Relaxed structures: Fm-3m Pt(111) on R-3m CaUO4(01-12)

7 cells of Pt(111) on 2 of CaUO4(01-12), with [12-3] along [20-2-1]; the film is strained by +4.8% and −1.4% in the plane and −2.0% along its normal. The learned potential PET-MAD placed the film on the substrate, for up to three pairs of terminations. DFT then relaxed up to 6 Å on each side of the interface, with the rest of the substrate held and the rest of the film rigid, and the same atoms of each slab alone.

The interface (Ca12O48Pt42U12), relaxed in r2SCAN+rVV10:
114
Lattice="3.8572 6.286 0 -3.8572 6.286 0 0 0 44.8" pbc="T T F"
O -1.921 8.904 7.109
O 1.937 8.904 7.109
O -0.004 5.2 7.217
O -0.004 11.486 7.217
U -0.007 3.437 7.997
Ca -1.929 6.608 7.987
Ca 1.928 6.608 7.987
U -0.007 9.723 7.997
O 0.003 1.591 8.684
O 0.003 7.877 8.684
O -1.934 4.394 8.859
O 1.924 4.394 8.859
O -0.002 3.753 10.279
O -0.002 10.039 10.279
O -1.93 6.514 10.398
O 1.927 6.514 10.398
Ca -0.002 1.531 11.12
U -1.932 4.672 11.103
U 1.925 4.672 11.103
Ca -0.002 7.817 11.12
O -1.93 9.119 11.819
O 1.927 9.119 11.819
O 0 5.576 11.959
O 0 11.862 11.959
O -1.929 4.998 13.369
O 1.929 4.998 13.369
O 0 1.436 13.528
O 0 7.722 13.528
U 0 5.879 14.226
Ca -1.929 9.022 14.226
Ca 1.929 9.022 14.226
U 0 12.165 14.226
O 0 4.035 14.924
O 0 10.321 14.924
O -1.929 6.759 15.083
O 1.929 6.759 15.083
O 0 6.182 16.493
O 0 12.468 16.493
O -1.929 8.905 16.651
O 1.929 8.905 16.651
Ca 0 3.919 17.35
U -1.929 7.062 17.35
U 1.929 7.062 17.35
Ca 0 10.205 17.35
O -1.929 5.219 18.048
O 1.929 5.219 18.048
O 0 1.657 18.207
O 0 7.942 18.207
O -1.929 7.36 19.619
O 1.927 7.37 19.633
O -0.011 3.811 19.771
O 0.018 10.098 19.768
U 0.006 1.968 20.474
Ca -1.925 5.113 20.481
Ca 1.923 5.125 20.468
U -0.002 8.264 20.474
O 0.012 0.127 21.195
O -0.021 6.439 21.208
O -1.924 9.162 21.289
O 1.937 9.151 21.357
O 0.05 2.279 22.733
O -0.031 8.627 22.743
O 1.864 5.023 22.856
O -1.927 4.984 22.967
Ca 0.004 0.018 23.627
U 1.921 3.186 23.556
U 1.917 9.419 23.605
Ca -0.015 6.29 23.65
O 1.922 7.577 24.08
O -1.869 7.63 24.375
O 0.04 3.949 24.54
O -0.156 10.383 24.513
Pt 0.296 3.552 26.537
Pt -1.387 7.939 26.508
Pt -0.716 10.639 26.484
Pt 1.504 8.881 26.645
Pt -0.291 0.772 26.69
Pt -1.927 5.289 26.65
Pt 0.839 6.251 26.687
Pt 0.886 2.001 28.8
Pt 1.518 4.656 28.773
Pt -0.233 9.115 28.78
Pt -1.265 3.768 28.878
Pt -0.793 6.469 28.861
Pt 1.974 7.369 28.921
Pt 0.318 11.821 28.869
Pt -0.15 4.943 31.037
Pt -2.391 6.729 31.044
Pt -1.833 9.423 31.016
Pt 0.923 10.305 31.029
Pt -0.705 2.239 31.057
Pt 2.573 5.817 31.063
Pt 0.351 7.641 31.058
Pt -0.147 0.72 33.234
Pt 0.404 3.414 33.234
Pt -1.8 5.21 33.234
Pt 0.955 6.108 33.234
Pt -1.249 7.904 33.234
Pt 1.506 8.802 33.234
Pt -0.698 10.598 33.234
Pt 0.98 1.899 35.431
Pt -1.224 3.695 35.431
Pt 1.531 4.593 35.431
Pt -0.673 6.389 35.431
Pt 2.082 7.287 35.431
Pt -0.122 9.083 35.431
Pt 0.429 11.777 35.431
Pt -0.649 2.18 37.669
Pt -0.098 4.874 37.669
Pt 2.657 5.772 37.669
Pt -2.303 6.67 37.669
Pt 0.453 7.568 37.669
Pt -1.752 9.364 37.669
Pt 1.004 10.262 37.669

The strained slab of Fm-3m Pt(111) alone (Pt42), relaxed in r2SCAN+rVV10:
42
Lattice="3.8572 6.286 0 -3.8572 6.286 0 0 0 25.6" pbc="T T F"
Pt -0.254 0.818 7.266
Pt 0.302 3.51 7.266
Pt -1.906 5.308 7.268
Pt 0.849 6.204 7.268
Pt -1.355 8.002 7.267
Pt 1.406 8.897 7.267
Pt -0.798 10.695 7.267
Pt 0.886 1.974 9.504
Pt -1.318 3.771 9.504
Pt 1.435 4.667 9.503
Pt -0.768 6.466 9.504
Pt 1.987 7.362 9.504
Pt -0.215 9.159 9.503
Pt 0.333 11.854 9.504
Pt -0.735 2.241 11.701
Pt -0.185 4.936 11.701
Pt 2.57 5.833 11.701
Pt -2.388 6.732 11.701
Pt 0.367 7.63 11.701
Pt -1.836 9.425 11.701
Pt 0.919 10.324 11.701
Pt -0.151 0.717 13.899
Pt 0.4 3.411 13.899
Pt -1.804 5.207 13.899
Pt 0.951 6.105 13.899
Pt -1.253 7.901 13.899
Pt 1.502 8.799 13.899
Pt -0.702 10.595 13.899
Pt 0.976 1.896 16.095
Pt -1.228 3.692 16.095
Pt 1.527 4.59 16.095
Pt -0.677 6.386 16.095
Pt 2.078 7.284 16.095
Pt -0.126 9.08 16.095
Pt 0.425 11.774 16.095
Pt -0.653 2.178 18.334
Pt -0.102 4.872 18.334
Pt 2.653 5.77 18.334
Pt -2.307 6.668 18.334
Pt 0.449 7.566 18.334
Pt -1.756 9.362 18.334
Pt 1 10.26 18.334
